ZnCu2In2S5 (P1)

ZnCu2In2S5 was modelled from MgCu2In2S5 (Cm; itself a constructed crystal) by rearranging the Mg and In atoms into a pattern of space group P1, then replacing Mg by Zn.

How was it computed?
VASP relaxed the cell in r2SCAN, with PBE PAW potentials (S, Cu, Zn, In_d), a 500 eV cutoff, Gaussian smearing of 0.02 eV. That geometry also served for the hybrid HSE06 (VASP).

Computing times, on virtual CPUs of a shared AMD EPYC server
Method | k-points | One run
r2SCAN (VASP) | 4×4×2 | not given
r2SCAN (GPAW) | 4×4×2 | 27 min on 8 CPUs
v2-sregTM (VASP) | 4×4×2 | not given
HSE06 (VASP) | 2×2×1 | not given
HSEsol (VASP) | 2×2×1 | not given
One run is the wall time to compute the 20-atom cell from scratch, at fixed geometry with those k-points, plus any analysis of its bands, orbitals and charges, which differs between methods.

The formation energy's elemental references include the S8 molecule.

What does the calculation predict?
Band gap (eV): r2SCAN gives 0.18, HSE06 gives 0.99
Formation energy (eV/atom): r2SCAN gives −0.684
Volume per atom (Å³): r2SCAN gives 20.91

The r2SCAN gap is so narrow that the bands may be crossed or inverted.

What is known of its stability?
At 0 K, the machine-learned potential PET-OMAD-S finds no imaginary vibration in a supercell of 80 atoms.

Where are the atoms?
The crystal is triclinic (P1). Its primitive cell in extended XYZ format, in Å:
20
Lattice="-1.4818 -3.9063 5.2775 1.4833 -3.907 -5.2775 10.1408 1.9514 0.0033" pbc="T T T"
Zn 2.626 -1.947 -2.211
Zn 7.601 -0.003 2.101
In 1.025 -1.953 3.063
In 7.684 -3.911 2.169
In 3.977 0.023 0.998
In 3.928 -3.927 1.009
S 8.702 -2.052 -1.815
S 7.231 -1.862 3.466
S 4.946 -1.956 -2.758
S 3.525 -1.95 2.518
S -0.169 -5.861 1.211
S 9.742 -0.003 1.125
S 6.247 -0.01 0.168
S 6.194 -3.902 0.115
S 2.201 -3.814 -0.798
S 0.734 -3.994 4.488
Cu 10.126 -5.857 -0.009
Cu 10.107 -1.964 -0.011
Cu 6.562 -1.936 -1.037
Cu 5.114 -1.974 4.29